Relaxed structures from a DFT study of an adatom of Bi on free-standing monolayer 1T-ZrS2

They can include metastable forms and reference structures, such as a clean host or a free molecule. Learned potentials proposed many of the starting structures, and made any amorphous part.

A slab (BiS72Zr36, charge -2, net moment 1 μB), relaxed in r2SCAN+rVV10:
109
Lattice="22.0701 0 0 -11.035 19.1132 0 0 0 19" pbc="T T F"
S 9.176 1.037 7.196
S 12.887 1.06 7.224
S 3.68 4.246 7.219
S 7.364 4.243 7.167
S 11.061 4.263 7.199
S 5.516 7.45 7.168
S 9.235 7.465 7.193
S 3.642 10.615 7.215
S 7.383 10.65 7.216
S 1.807 13.782 7.231
S 5.527 13.823 7.245
S -0.031 16.966 7.225
S 3.688 16.991 7.25
S 5.464 1.011 7.294
S 14.755 4.268 7.326
S 1.755 7.403 7.31
S 12.933 7.462 7.301
S -0.055 10.583 7.323
S 11.082 10.674 7.318
S -1.88 13.773 7.311
S -3.725 16.954 7.305
S 16.614 1.056 7.368
S 16.626 7.41 7.447
S -3.677 10.593 7.41
S 14.75 10.637 7.392
S -5.532 13.803 7.398
S 9.239 13.864 7.369
S 7.4 17.049 7.407
S 1.739 0.975 7.543
S -1.856 7.384 7.483
S 12.886 13.87 7.451
S -7.398 16.987 7.458
S -0.143 4.177 7.584
S 18.555 4.181 7.643
S 11.053 17.129 7.635
S 20.313 1.113 7.814
Zr 11.026 0.002 8.641
Zr 9.21 3.192 8.608
Zr 7.365 6.379 8.585
Zr 5.529 9.568 8.617
Zr 7.355 0.004 8.697
Zr 14.684 0.005 8.723
Zr 1.882 3.2 8.71
Zr 5.535 3.19 8.659
Zr 12.892 3.183 8.683
Zr 3.688 6.38 8.657
Zr 11.042 6.373 8.657
Zr 1.842 9.546 8.717
Zr 9.199 9.57 8.668
Zr -0.004 12.732 8.726
Zr 3.68 12.734 8.658
Zr 7.366 12.77 8.71
Zr -1.845 15.923 8.718
Zr 1.833 15.922 8.651
Zr 5.507 15.915 8.733
Zr 16.583 3.2 8.81
Zr 14.717 6.372 8.799
Zr 12.878 9.564 8.78
Zr -3.678 12.736 8.823
Zr 11.036 12.758 8.83
Zr -5.526 15.941 8.843
Zr 3.676 0.032 8.875
Zr 0.025 6.327 8.901
Zr -5.506 9.547 8.861
Zr -1.83 9.53 8.867
Zr -7.355 12.754 8.858
Zr 9.218 15.964 8.888
Zr 7.284 19.099 8.92
Zr 18.411 6.329 8.979
Zr -9.204 15.958 8.968
Zr -0.005 0.04 9.343
Zr 20.265 3.075 9.432
S 7.4 2.15 10.094
S 11.008 2.12 10.082
S 5.571 5.337 10.069
S 9.186 5.312 10.061
S 3.728 8.515 10.102
S 7.355 8.484 10.066
S 11.004 8.476 10.145
S 1.865 11.689 10.138
S 5.498 11.658 10.101
S 3.64 14.843 10.121
S 0.017 14.875 10.142
S 1.795 18.034 10.115
S -1.816 18.066 10.124
S 14.614 2.092 10.181
S 3.818 2.193 10.209
S 12.829 5.295 10.153
S 1.984 5.396 10.217
S 9.162 11.649 10.176
S -1.802 11.71 10.247
S 7.265 14.798 10.215
S -3.631 14.88 10.233
S 5.388 17.991 10.236
S -5.436 18.078 10.248
S 16.488 5.299 10.317
S -3.672 8.531 10.348
S 0.066 8.537 10.266
S 14.688 8.488 10.257
S -5.5 11.686 10.29
S 12.866 11.66 10.268
S -7.306 14.852 10.338
S 11.019 14.825 10.35
S 18.044 2.044 10.485
S -1.798 5.404 10.516
S 8.904 17.819 10.538
S -9.048 18.031 10.493
S 0.481 2.478 10.579
Bi 20.853 1.052 11.833

A slab (BiS72Zr36, charge +2, net moment 1 μB), relaxed in HSE06:
109
Lattice="22.0655 0 0 -11.0328 19.1093 0 0 0 19" pbc="T T F"
S 1.912 1.086 7.143
S 20.154 1.086 7.144
S 11.033 16.956 7.117
S 0 4.257 7.212
S -1.855 7.434 7.25
S 9.205 13.702 7.213
S 12.86 13.702 7.212
S 5.58 1.108 7.286
S 16.486 1.108 7.287
S 3.73 4.255 7.276
S 18.336 4.255 7.275
S 1.856 7.435 7.251
S 5.548 7.42 7.313
S 16.518 7.419 7.311
S -3.693 10.613 7.265
S 0.001 10.624 7.252
S 3.694 10.613 7.268
S 7.373 10.585 7.305
S 11.033 10.568 7.325
S 14.693 10.585 7.303
S -5.526 13.801 7.254
S -1.84 13.816 7.259
S 1.842 13.816 7.26
S 5.526 13.801 7.257
S -7.375 17.031 7.256
S -3.673 17.023 7.292
S 0.001 17.019 7.304
S 3.674 17.023 7.294
S 7.376 17.031 7.257
S 9.2 1.088 7.362
S 12.866 1.088 7.363
S 7.381 4.249 7.37
S 11.033 4.248 7.403
S 14.685 4.249 7.369
S 9.208 7.409 7.371
S 12.857 7.409 7.37
Zr 0 0.065 8.327
Zr 9.196 15.796 8.507
Zr 12.87 15.796 8.505
Zr 3.803 0.084 8.612
Zr 18.263 0.084 8.613
Zr -1.853 3.232 8.629
Zr 1.854 3.232 8.629
Zr -3.677 6.392 8.702
Zr 0 6.395 8.655
Zr 3.677 6.392 8.704
Zr -5.508 9.547 8.721
Zr 5.508 9.547 8.724
Zr -1.836 9.566 8.681
Zr 1.836 9.566 8.682
Zr -7.323 12.702 8.705
Zr -3.668 12.741 8.68
Zr 0 12.742 8.689
Zr 3.668 12.741 8.683
Zr 7.324 12.702 8.708
Zr 11.033 12.657 8.738
Zr -5.51 15.918 8.673
Zr -1.835 15.917 8.702
Zr 1.836 15.917 8.703
Zr 5.51 15.918 8.676
Zr 11.033 0.005 8.774
Zr 5.546 3.238 8.79
Zr 9.204 3.194 8.839
Zr 12.863 3.194 8.838
Zr 16.52 3.238 8.79
Zr 7.365 6.38 8.798
Zr 11.033 6.364 8.841
Zr 14.702 6.38 8.796
Zr 9.188 9.529 8.783
Zr 12.878 9.529 8.782
Zr -3.629 19.106 8.786
Zr 3.63 19.106 8.787
S 0 2.032 9.981
S 11.034 14.902 10.038
S -9.269 18.028 10.037
S 9.27 18.028 10.037
S 3.631 2.105 10.112
S 18.435 2.105 10.112
S -1.818 5.285 10.099
S 1.818 5.285 10.1
S -3.658 8.497 10.139
S 0 8.486 10.107
S 3.658 8.497 10.141
S -5.507 11.692 10.139
S -1.84 11.683 10.117
S 1.84 11.683 10.119
S 5.508 11.692 10.143
S -7.409 14.884 10.064
S -3.702 14.867 10.12
S 0 14.857 10.133
S 3.702 14.868 10.122
S 7.41 14.884 10.067
S -5.566 18.054 10.123
S 5.567 18.055 10.125
S 7.332 2.114 10.225
S 14.734 2.115 10.226
S 5.481 5.324 10.202
S 16.585 5.325 10.2
S 7.332 8.51 10.206
S 11.034 8.512 10.234
S 14.734 8.51 10.204
S 9.186 11.698 10.171
S 12.881 11.698 10.169
S -1.842 18.02 10.194
S 1.842 18.021 10.195
S 11.033 2.102 10.251
S 9.179 5.317 10.26
S 12.888 5.317 10.259
Bi 11.034 18.236 11.883

A slab (BiS72Zr36, charge +1, net moment 2 μB), relaxed in HSE06:
109
Lattice="22.0655 0 0 -11.0328 19.1093 0 0 0 19" pbc="T T F"
S 1.83 1.058 6.804
S 5.571 1.105 6.826
S 20.152 1.105 6.825
S 12.862 13.733 6.826
S -7.373 16.997 6.806
S 11.031 16.996 6.805
S 9.198 1.081 6.899
S 12.862 1.082 6.909
S 16.525 1.081 6.899
S -0.03 4.256 6.855
S 3.689 4.256 6.855
S 7.364 4.257 6.9
S 11.03 4.256 6.927
S 14.694 4.256 6.927
S 18.359 4.258 6.899
S -1.863 7.434 6.879
S 1.829 7.438 6.859
S 5.521 7.434 6.879
S 9.197 7.43 6.909
S 12.862 7.43 6.927
S 16.527 7.43 6.908
S -3.698 10.612 6.879
S -0.013 10.62 6.866
S 3.672 10.62 6.866
S 7.356 10.612 6.88
S 11.028 10.604 6.9
S 14.696 10.604 6.899
S -5.534 13.788 6.855
S -1.849 13.807 6.859
S 1.829 13.811 6.866
S 5.507 13.807 6.859
S 9.192 13.788 6.856
S -3.675 17.008 6.855
S -0.006 17.006 6.879
S 3.663 17.006 6.879
S 7.332 17.008 6.855
Zr 3.757 0.057 8.144
Zr 21.967 0.057 8.141
Zr 12.862 15.827 8.144
Zr 1.829 3.202 8.245
Zr -5.516 15.924 8.247
Zr 9.174 15.925 8.246
Zr 7.384 0.004 8.321
Zr 11.034 0.008 8.331
Zr 14.69 0.008 8.331
Zr 18.341 0.004 8.321
Zr 5.524 3.225 8.322
Zr 20.2 3.224 8.321
Zr -0.007 6.385 8.288
Zr 3.665 6.385 8.288
Zr 7.352 6.384 8.331
Zr 18.372 6.384 8.33
Zr -1.846 9.562 8.304
Zr 1.829 9.565 8.295
Zr 5.504 9.562 8.304
Zr 9.18 9.551 8.331
Zr 16.543 9.55 8.331
Zr -3.678 12.743 8.288
Zr -0.006 12.744 8.295
Zr 3.665 12.744 8.295
Zr 7.336 12.743 8.289
Zr 11.002 12.714 8.322
Zr 14.721 12.713 8.321
Zr -1.841 15.924 8.288
Zr 1.829 15.928 8.304
Zr 5.5 15.924 8.289
Zr 9.194 3.197 8.352
Zr 12.862 3.194 8.365
Zr 16.53 3.196 8.352
Zr 11.026 6.374 8.365
Zr 14.698 6.374 8.365
Zr 12.862 9.549 8.352
S -9.204 18.054 9.641
S 0.003 2.09 9.678
S 3.655 2.091 9.679
S -1.833 5.315 9.749
S 1.829 5.291 9.709
S 5.492 5.316 9.75
S -0.005 8.495 9.73
S 3.663 8.495 9.73
S -5.517 11.696 9.749
S -1.85 11.691 9.73
S 1.829 11.684 9.729
S 5.508 11.691 9.73
S -7.392 14.899 9.68
S -3.706 14.88 9.71
S -0.016 14.867 9.73
S 3.674 14.867 9.73
S 7.365 14.88 9.71
S 11.05 14.899 9.679
S -1.855 18.04 9.75
S 5.513 18.04 9.749
S -5.565 18.062 9.68
S 9.224 18.062 9.678
S 7.332 2.122 9.757
S 11.019 2.118 9.783
S 14.704 2.119 9.783
S 18.392 2.122 9.756
S 9.173 5.316 9.783
S 12.862 5.314 9.8
S 16.551 5.316 9.783
S -3.677 8.505 9.758
S 7.335 8.505 9.758
S 11.016 8.507 9.783
S 14.708 8.508 9.783
S 9.175 11.696 9.75
S 12.862 11.699 9.757
S 1.829 18.042 9.758
Bi -9.221 18.064 12.196

A slab (BiS72Zr36, charge +1), relaxed in HSE06:
109
Lattice="22.0655 0 0 -11.0328 19.1093 0 0 0 19" pbc="T T F"
S 0.001 4.246 7.127
S -1.85 7.435 7.113
S 1.852 7.434 7.114
S -3.69 10.628 7.115
S 0.001 10.637 7.104
S 3.691 10.628 7.116
S 7.366 10.598 7.144
S 14.699 10.598 7.143
S 9.209 13.74 7.124
S 12.857 13.74 7.124
S -1.845 13.831 7.136
S 1.846 13.83 7.136
S 9.175 1.062 7.248
S 12.89 1.062 7.247
S 3.712 4.232 7.198
S 7.349 4.216 7.245
S 11.032 4.221 7.244
S 14.716 4.216 7.242
S 18.353 4.233 7.194
S 5.539 7.413 7.157
S 9.201 7.394 7.19
S 12.864 7.395 7.189
S 16.527 7.414 7.154
S 11.033 10.579 7.157
S -5.528 13.831 7.157
S 5.529 13.831 7.157
S -3.702 17.018 7.22
S 0 17.01 7.192
S 3.703 17.017 7.219
S 1.78 1.01 7.341
S 20.287 1.011 7.338
S 5.499 1.077 7.267
S 16.567 1.077 7.263
S -7.386 17.046 7.256
S 7.388 17.045 7.255
S 11.033 17.109 7.301
Zr 0 6.395 8.543
Zr -1.836 9.569 8.531
Zr 1.837 9.569 8.532
Zr 9.226 15.81 8.484
Zr 12.841 15.81 8.484
Zr 11.033 0.001 8.649
Zr -1.841 3.229 8.583
Zr 1.841 3.227 8.587
Zr -3.667 6.389 8.572
Zr 3.667 6.388 8.575
Zr 7.356 6.371 8.631
Zr 14.709 6.371 8.629
Zr -5.508 9.545 8.556
Zr 5.509 9.545 8.558
Zr 9.186 9.523 8.595
Zr 12.88 9.523 8.594
Zr -7.328 12.707 8.582
Zr -3.673 12.742 8.555
Zr 0 12.747 8.553
Zr 3.674 12.742 8.555
Zr 7.328 12.707 8.583
Zr 11.033 12.653 8.617
Zr -5.532 15.915 8.648
Zr -1.842 15.922 8.601
Zr 1.843 15.922 8.6
Zr 5.533 15.916 8.647
Zr 3.73 0.075 8.671
Zr 18.335 0.076 8.667
Zr 5.528 3.221 8.722
Zr 9.196 3.183 8.691
Zr 12.87 3.183 8.689
Zr 16.538 3.221 8.719
Zr 11.033 6.356 8.656
Zr -3.659 19.096 8.705
Zr 3.66 19.096 8.703
Zr -0.002 0.106 8.964
S -1.828 5.359 10.008
S 1.827 5.359 10.01
S -3.663 8.516 9.99
S 0 8.516 9.968
S 3.663 8.516 9.992
S 7.339 8.506 10.033
S 11.033 8.499 10.047
S 14.728 8.505 10.031
S -5.503 11.67 10.001
S -1.836 11.68 9.979
S 1.837 11.68 9.98
S 5.504 11.67 10.002
S 9.183 11.656 10.026
S 12.883 11.656 10.025
S -7.389 14.819 10.011
S -3.677 14.842 10.032
S 0.001 14.848 10.017
S 3.679 14.842 10.031
S 7.389 14.819 10.011
S 11.034 14.814 9.999
S 7.354 2.123 10.127
S 11.034 2.107 10.11
S 14.713 2.123 10.125
S 3.65 2.151 10.117
S 18.415 2.151 10.113
S -0.002 2.352 10.119
S 9.185 5.322 10.092
S 12.881 5.322 10.09
S 5.492 5.354 10.077
S 16.574 5.354 10.074
S -5.529 18.036 10.108
S -1.829 18.02 10.089
S 1.831 18.02 10.088
S 5.53 18.038 10.105
S -9.15 17.845 10.209
S 9.151 17.845 10.211
Bi 11.035 18.336 11.896

A slab (BiS72Zr36, net moment 1 μB), relaxed in HSE06:
109
Lattice="22.0655 0 0 -11.0328 19.1093 0 0 0 19" pbc="T T F"
S 9.184 1.071 7.023
S 12.873 1.071 7.032
S 7.336 4.241 7.048
S 11.028 4.252 7.029
S -1.845 7.414 7.028
S 1.826 7.416 7.025
S 5.513 7.43 7.021
S 9.19 7.436 7.025
S 12.863 7.435 7.027
S 16.538 7.427 7.025
S -3.688 10.619 6.995
S -0.008 10.615 6.988
S 3.673 10.623 6.998
S 7.355 10.632 7.018
S 11.025 10.642 7.035
S 14.696 10.628 7.015
S -5.534 13.816 7.016
S -1.848 13.807 6.99
S 1.837 13.809 6.996
S 5.519 13.82 7.028
S -3.696 16.991 7.016
S -0.004 16.992 7.002
S 3.685 16.994 7.031
S 5.491 1.072 7.075
S 16.559 1.072 7.093
S -0.01 4.2 7.108
S 3.698 4.237 7.053
S 14.717 4.239 7.059
S 18.347 4.236 7.062
S 9.192 13.835 7.074
S 12.854 13.833 7.068
S -7.385 17.002 7.065
S 7.366 17.005 7.081
S 1.716 0.999 7.275
S 20.328 0.998 7.282
S 11.022 17.121 7.274
Zr 11.025 -0.002 8.441
Zr -1.846 9.564 8.423
Zr 1.831 9.564 8.424
Zr 5.518 9.571 8.433
Zr 16.532 9.572 8.433
Zr -3.688 12.746 8.429
Zr -0.008 12.746 8.42
Zr 3.672 12.747 8.437
Zr -1.847 15.925 8.43
Zr 1.832 15.926 8.439
Zr 3.67 -0.002 8.52
Zr 18.38 -0.002 8.54
Zr 1.92 3.207 8.456
Zr 5.544 3.184 8.535
Zr 9.196 3.189 8.459
Zr 12.853 3.189 8.468
Zr 20.128 3.208 8.46
Zr -3.692 6.402 8.483
Zr -0.008 6.374 8.493
Zr 3.676 6.401 8.477
Zr 7.353 6.382 8.461
Zr 11.025 6.382 8.466
Zr 14.697 6.382 8.467
Zr 9.187 9.567 8.452
Zr 12.864 9.567 8.451
Zr -7.365 12.761 8.461
Zr 7.35 12.761 8.471
Zr 11.025 12.75 8.502
Zr -5.533 15.928 8.472
Zr 5.518 15.928 8.489
Zr 9.201 15.943 8.54
Zr 12.848 15.943 8.53
Zr -3.685 19.098 8.454
Zr 3.67 19.098 8.472
Zr 16.505 3.185 8.552
Zr 22.057 0.004 9.027
S 7.376 2.113 9.917
S 11.022 2.118 9.893
S 14.672 2.116 9.932
S -1.871 5.35 9.915
S 1.857 5.349 9.911
S 5.52 5.336 9.913
S 9.19 5.314 9.894
S 12.858 5.316 9.899
S 16.53 5.34 9.923
S -3.684 8.524 9.88
S -0.008 8.519 9.877
S 3.668 8.521 9.878
S 7.344 8.507 9.883
S 11.025 8.503 9.889
S 14.706 8.51 9.885
S -5.509 11.679 9.873
S -1.842 11.683 9.856
S 1.824 11.681 9.859
S 5.494 11.676 9.88
S 9.176 11.671 9.906
S 12.877 11.673 9.903
S -7.324 14.839 9.925
S 7.312 14.837 9.938
S -3.667 14.856 9.873
S -0.01 14.858 9.862
S 3.649 14.854 9.885
S -5.479 18.035 9.921
S -1.836 18.038 9.877
S 1.815 18.038 9.886
S 5.463 18.035 9.94
S 3.686 2.151 9.965
S 18.369 2.154 9.978
S 11.028 14.834 9.974
S -0.006 2.413 10.092
S -9.007 17.949 10.09
S 8.997 17.948 10.101
Bi 0.006 0.766 12.012

A slab (BiS72Zr36, net moment 1 μB), relaxed in HSE06:
109
Lattice="22.0655 0 0 -11.0328 19.1093 0 0 0 19" pbc="T T F"
S 0 4.255 7.139
S -1.848 7.446 7.14
S 1.848 7.446 7.14
S 9.201 13.744 7.12
S 12.864 13.743 7.119
S 9.178 1.053 7.239
S 12.888 1.053 7.24
S 3.708 4.239 7.193
S 7.351 4.219 7.226
S 11.033 4.219 7.222
S 14.716 4.219 7.227
S 18.357 4.239 7.194
S 5.531 7.423 7.159
S 9.198 7.401 7.17
S 12.869 7.401 7.17
S 16.535 7.423 7.159
S -3.681 10.632 7.156
S 0 10.641 7.158
S 3.682 10.632 7.157
S 7.358 10.6 7.154
S 11.033 10.577 7.152
S 14.708 10.599 7.154
S -5.52 13.825 7.179
S -1.841 13.824 7.183
S 1.842 13.824 7.183
S 5.52 13.825 7.18
S -3.695 17.007 7.237
S 0.001 16.997 7.22
S 3.696 17.007 7.238
S 1.787 1.016 7.32
S 20.278 1.017 7.319
S 5.5 1.068 7.251
S 16.566 1.068 7.252
S -7.38 17.036 7.261
S 7.38 17.035 7.261
S 11.033 17.09 7.292
Zr 9.226 15.809 8.504
Zr 12.84 15.809 8.503
Zr -1.841 3.226 8.593
Zr 1.842 3.226 8.592
Zr -3.67 6.387 8.59
Zr 0 6.393 8.569
Zr 3.671 6.387 8.589
Zr 7.358 6.373 8.62
Zr 11.033 6.36 8.632
Zr 14.708 6.372 8.621
Zr -5.512 9.545 8.581
Zr 5.512 9.546 8.582
Zr 9.188 9.527 8.592
Zr 12.878 9.527 8.591
Zr -1.838 9.567 8.582
Zr 1.839 9.568 8.582
Zr -7.336 12.708 8.598
Zr -3.679 12.743 8.602
Zr 0 12.747 8.613
Zr 3.68 12.744 8.603
Zr 7.337 12.708 8.599
Zr 11.033 12.658 8.608
Zr -1.845 15.922 8.638
Zr 1.846 15.923 8.639
Zr 11.033 0.004 8.657
Zr 3.728 0.076 8.67
Zr 18.339 0.075 8.67
Zr 5.526 3.22 8.7
Zr 9.196 3.188 8.67
Zr 12.871 3.188 8.671
Zr 16.54 3.22 8.702
Zr -5.537 15.919 8.66
Zr 5.538 15.919 8.662
Zr -3.662 19.1 8.704
Zr 3.663 19.1 8.706
Zr -0.001 0.105 8.928
S -1.832 5.353 10.03
S 1.832 5.353 10.029
S -3.672 8.51 10.022
S 0 8.508 10.011
S 3.672 8.509 10.022
S 7.347 8.501 10.037
S 11.033 8.494 10.039
S 14.719 8.501 10.037
S -5.516 11.669 10.035
S -1.842 11.68 10.035
S 1.842 11.68 10.036
S 5.517 11.669 10.036
S 9.191 11.653 10.037
S 12.875 11.653 10.036
S -7.391 14.823 10.028
S 7.392 14.823 10.029
S 11.033 14.81 10.007
S 7.355 2.134 10.115
S 11.033 2.12 10.1
S 14.711 2.134 10.116
S 3.659 2.159 10.112
S 18.408 2.158 10.113
S 0 2.344 10.112
S 5.501 5.348 10.077
S 9.19 5.323 10.079
S 12.876 5.323 10.08
S 16.565 5.348 10.078
S -3.686 14.853 10.066
S 0 14.859 10.064
S 3.686 14.853 10.067
S -5.531 18.047 10.118
S -1.833 18.037 10.107
S 1.833 18.037 10.107
S 5.532 18.047 10.119
S -9.153 17.858 10.202
S 9.154 17.858 10.204
Bi 11.034 18.354 11.881

A slab (BiS72Zr36, charge -1, net moment 2 μB), relaxed in HSE06:
109
Lattice="22.0655 0 0 -11.0328 19.1093 0 0 0 19" pbc="T T F"
S 9.19 1.069 7.02
S 12.882 1.064 7.014
S 11.034 4.249 7.023
S 14.727 4.238 7.034
S -1.831 7.418 7.028
S 1.838 7.42 7.034
S 5.518 7.426 7.036
S 9.196 7.432 7.027
S 12.872 7.432 7.024
S 16.554 7.423 7.017
S -3.678 10.615 7.004
S 0.001 10.612 7.004
S 3.681 10.614 7.017
S 7.362 10.619 7.036
S 14.703 10.617 7.023
S -5.531 13.812 7.028
S -1.844 13.803 6.994
S 1.843 13.802 7.002
S 5.527 13.807 7.033
S -3.695 16.993 7.026
S 0.001 16.987 7.001
S 3.693 16.987 7.025
S 5.516 1.085 7.053
S 16.577 1.054 7.068
S 0.004 4.224 7.081
S 3.672 4.23 7.086
S 7.344 4.242 7.052
S 18.41 4.227 7.07
S 11.033 10.629 7.054
S 9.207 13.815 7.086
S 12.851 13.789 7.054
S -7.393 17.008 7.11
S 7.378 16.994 7.078
S 1.735 1.002 7.282
S 20.341 0.997 7.268
S 11.034 17.107 7.282
Zr 11.038 0.006 8.433
Zr 16.547 9.548 8.437
Zr -1.841 9.555 8.442
Zr 1.838 9.554 8.448
Zr -3.684 12.745 8.433
Zr -0.003 12.742 8.43
Zr 3.678 12.741 8.446
Zr -1.846 15.928 8.43
Zr 1.837 15.927 8.438
Zr 18.407 0.005 8.535
Zr 3.739 0.063 8.489
Zr 1.843 3.186 8.544
Zr 5.531 3.211 8.539
Zr 9.195 3.19 8.464
Zr 12.869 3.187 8.451
Zr 16.55 3.185 8.498
Zr 20.232 3.166 8.538
Zr -3.669 6.364 8.469
Zr -0.001 6.362 8.488
Zr 3.675 6.373 8.481
Zr 7.361 6.376 8.474
Zr 11.031 6.372 8.466
Zr 14.708 6.372 8.453
Zr 9.192 9.548 8.476
Zr 5.519 9.554 8.46
Zr 12.868 9.552 8.467
Zr -7.345 12.727 8.482
Zr 7.351 12.741 8.481
Zr 11.018 12.715 8.541
Zr 12.848 15.839 8.489
Zr -5.528 15.933 8.49
Zr 5.522 15.93 8.485
Zr 9.193 15.922 8.543
Zr -3.661 19.107 8.48
Zr 3.688 19.106 8.466
Zr -11.029 19.107 9.012
S 7.38 2.124 9.926
S 11.038 2.117 9.887
S 14.695 2.121 9.903
S 5.518 5.338 9.94
S 9.197 5.311 9.908
S 12.873 5.307 9.895
S 16.543 5.323 9.905
S -1.849 5.354 9.937
S 1.843 5.357 9.943
S -3.678 8.508 9.883
S -0.004 8.516 9.889
S 3.67 8.512 9.898
S 7.344 8.5 9.909
S 11.031 8.49 9.909
S 14.719 8.492 9.89
S -5.5 11.669 9.89
S -1.839 11.685 9.868
S 1.828 11.685 9.876
S 5.496 11.676 9.898
S 9.169 11.663 9.941
S 12.883 11.658 9.93
S -7.334 14.824 9.932
S 7.315 14.836 9.942
S -3.663 14.856 9.884
S -0.005 14.862 9.866
S 3.656 14.857 9.886
S -1.821 18.039 9.887
S 1.825 18.041 9.879
S 5.47 18.034 9.934
S -5.47 18.05 9.932
S 3.706 2.134 9.987
S 18.356 2.141 9.971
S 11.037 14.836 9.986
S 0 2.336 10.099
S -8.952 17.909 10.108
S 9.006 17.94 10.098
Bi -10.406 18.733 12.006

A slab (BiS72Zr36, charge +2, net moment 1 μB), relaxed in rev-vdW-DF2:
109
Lattice="21.9866 0 0 -10.9933 19.041 0 0 0 19" pbc="T T F"
S 1.907 1.093 7.131
S 20.08 1.093 7.13
S 10.994 16.883 7.108
S 0 4.241 7.217
S 9.175 13.638 7.225
S 12.812 13.638 7.226
S -7.347 16.962 7.249
S 7.347 16.962 7.247
S 5.565 1.11 7.286
S 16.422 1.11 7.283
S 3.72 4.242 7.284
S 18.268 4.242 7.282
S -1.852 7.404 7.26
S 1.852 7.403 7.26
S 5.532 7.39 7.33
S 16.454 7.39 7.328
S 7.35 10.541 7.323
S 14.637 10.541 7.323
S -3.684 10.567 7.277
S 0 10.579 7.257
S 3.684 10.567 7.276
S -5.51 13.744 7.261
S 5.51 13.743 7.26
S -1.835 13.762 7.259
S 1.835 13.761 7.258
S -3.661 16.96 7.29
S 0 16.959 7.3
S 3.66 16.96 7.288
S 9.167 1.088 7.365
S 12.818 1.088 7.363
S 7.356 4.237 7.383
S 10.993 4.237 7.417
S 14.63 4.237 7.381
S 9.177 7.381 7.393
S 12.809 7.381 7.392
S 10.993 10.527 7.35
Zr 0 0.053 8.318
Zr 9.163 15.735 8.523
Zr 12.825 15.735 8.525
Zr 3.78 0.077 8.619
Zr 18.207 0.077 8.617
Zr -1.85 3.216 8.651
Zr 1.849 3.215 8.652
Zr -3.664 6.366 8.736
Zr 0 6.366 8.679
Zr 3.664 6.366 8.738
Zr -1.829 9.529 8.709
Zr 1.829 9.529 8.709
Zr -7.296 12.654 8.741
Zr -3.654 12.692 8.702
Zr 0 12.693 8.708
Zr 3.654 12.692 8.701
Zr 7.296 12.654 8.741
Zr -5.488 15.859 8.694
Zr -1.829 15.859 8.717
Zr 1.829 15.859 8.716
Zr 5.488 15.859 8.692
Zr 10.993 0.003 8.794
Zr 5.524 3.221 8.82
Zr 16.463 3.221 8.817
Zr 7.338 6.354 8.839
Zr 14.649 6.354 8.838
Zr -5.489 9.51 8.76
Zr 5.488 9.51 8.76
Zr 9.156 9.493 8.826
Zr 12.83 9.493 8.825
Zr 10.993 12.614 8.788
Zr -3.62 19.036 8.806
Zr 3.62 19.036 8.803
Zr 9.17 3.179 8.868
Zr 12.817 3.179 8.866
Zr 10.993 6.339 8.885
S -0.001 2.01 10.018
S -1.809 5.258 10.146
S 1.808 5.258 10.147
S -7.383 14.836 10.109
S 7.383 14.837 10.107
S 10.993 14.862 10.083
S -9.222 17.968 10.054
S 9.221 17.968 10.051
S 3.615 2.087 10.153
S 18.371 2.087 10.151
S -3.641 8.464 10.192
S 0 8.452 10.154
S 3.64 8.465 10.193
S -1.832 11.641 10.161
S 1.832 11.642 10.16
S -5.482 11.652 10.192
S 5.482 11.653 10.191
S 9.148 11.658 10.231
S 12.838 11.658 10.231
S -3.686 14.814 10.16
S 0 14.803 10.168
S 3.687 14.814 10.158
S -5.55 17.988 10.157
S -1.836 17.951 10.231
S 1.836 17.951 10.229
S 5.55 17.988 10.154
S 7.305 2.099 10.271
S 10.994 2.086 10.296
S 14.683 2.099 10.269
S 5.457 5.299 10.255
S 9.145 5.29 10.317
S 12.842 5.29 10.316
S 16.53 5.298 10.253
S 7.302 8.478 10.265
S 10.993 8.479 10.298
S 14.685 8.477 10.265
Bi 10.992 18.35 11.892
